Relaxed surfaces of NbS3 (P21/m)

Miller indices refer to the conventional cell with roughly a = 5.0 Å, b = 3.4 Å, c = 9.0 Å, beta = 97.3°. A slab's termination, or an adsorbate's site, needn't be the most stable one. Unless it was free, the lattice is the bulk crystal's, which may come from another functional.

A (001) slab (4 Nb and 12 S atoms), relaxed in r2SCAN+rVV10:
16
Lattice="3.3438 0 0 0 4.9368 0 0 0 29.7735" pbc="T T F"
S 0.836 0.37 7.381
S 0.836 3.209 7.38
Nb 2.508 4.258 8.963
S 2.508 1.788 9.882
S 0.836 4.258 10.847
Nb 0.836 1.791 11.77
S 2.508 0.735 13.347
S 2.508 2.859 13.33
S 0.836 2.077 16.443
S 0.836 4.202 16.426
Nb 2.508 3.146 18.004
S 2.508 0.679 18.926
S 0.836 3.148 19.891
Nb 0.836 0.679 20.81
S 2.508 1.728 22.393
S 2.508 4.567 22.392

A (10-3) slab (8 Nb and 24 S atoms), relaxed in r2SCAN+rVV10:
32
Lattice="3.3438 0 0 0 16.4299 0 0 0 27.7035" pbc="T T F"
S 2.508 4.527 7.381
S 2.508 2.758 8.374
S 0.836 6.995 8.624
Nb 0.836 4.464 9.277
S 2.508 0.234 10.101
Nb 2.508 7.787 10.255
S 0.836 9.648 10.604
S 2.508 5.375 10.917
S 2.508 14.946 11.188
S 0.836 2.802 11.39
Nb 0.836 0.248 12.009
S 0.836 8.229 12.11
S 2.508 12.432 12.8
Nb 2.508 3.828 12.986
S 2.508 1.275 13.599
S 0.836 5.585 13.713
S 2.508 10.778 13.991
S 0.836 15.088 14.104
Nb 0.836 12.534 14.717
S 0.836 3.93 14.903
S 2.508 8.134 15.594
Nb 2.508 16.115 15.695
S 2.508 13.561 16.314
S 0.836 1.417 16.515
S 0.836 10.988 16.787
S 2.508 6.715 17.1
Nb 0.836 8.575 17.449
S 0.836 16.128 17.603
Nb 2.508 11.899 18.427
S 2.508 9.367 19.079
S 0.836 13.605 19.33
S 0.836 11.836 20.322

A (102) slab (8 Nb and 24 S atoms), relaxed in r2SCAN+rVV10:
32
Lattice="3.3438 0 0 0 14.1992 0 0 0 31.7047" pbc="T T F"
S 0.836 2.952 7.568
S 0.836 4.836 8.405
Nb 2.508 3.23 9.44
S 0.836 7.246 10.492
S 0.836 1.921 10.694
S 2.508 4.621 11.521
S 0.836 8.861 11.73
Nb 2.508 7.058 12.389
Nb 0.836 3.33 12.884
S 2.508 1.504 13.426
S 0.836 11.132 13.697
S 0.836 5.838 13.84
S 2.508 8.386 14.665
S 2.508 3.017 14.776
S 0.836 12.667 15.028
Nb 2.508 10.846 15.594
Nb 0.836 7.163 16.111
S 2.508 5.342 16.677
S 0.836 0.793 16.928
S 0.836 9.623 17.04
S 2.508 12.172 17.865
S 2.508 6.877 18.008
S 0.836 2.306 18.279
Nb 2.508 0.48 18.82
Nb 0.836 10.951 19.316
S 2.508 9.149 19.974
S 0.836 13.388 20.184
S 2.508 1.889 21.011
S 2.508 10.763 21.213
Nb 0.836 0.58 22.265
S 2.508 13.173 23.299
S 2.508 0.857 24.137

A (10-2) slab (8 Nb and 24 S atoms), relaxed in r2SCAN+rVV10:
32
Lattice="3.3438 0 0 0 12.6012 0 0 0 29.2938" pbc="T T F"
S 2.508 4.181 7.341
S 0.836 6.864 8.025
S 2.508 2.669 8.697
Nb 0.836 4.53 9.206
Nb 2.508 7.99 9.447
S 0.836 9.88 9.403
S 2.508 5.774 10.609
S 2.508 0.58 10.925
S 0.836 8.797 11.173
S 0.836 3.367 11.626
S 2.508 11.749 12.377
Nb 0.836 1.012 12.784
Nb 2.508 4.712 12.965
S 0.836 6.581 13.3
S 2.508 2.354 14.115
S 2.508 9.671 14.479
S 0.836 5.202 14.814
S 0.836 12.519 15.179
S 2.508 8.291 15.994
Nb 0.836 10.16 16.329
Nb 2.508 1.259 16.51
S 0.836 3.123 16.917
S 2.508 11.505 17.668
S 2.508 6.075 18.121
S 0.836 1.692 18.369
S 0.836 9.099 18.684
Nb 0.836 6.883 19.847
S 2.508 4.993 19.891
Nb 2.508 10.342 20.088
S 0.836 12.203 20.597
S 2.508 8.009 21.269
S 0.836 10.691 21.952
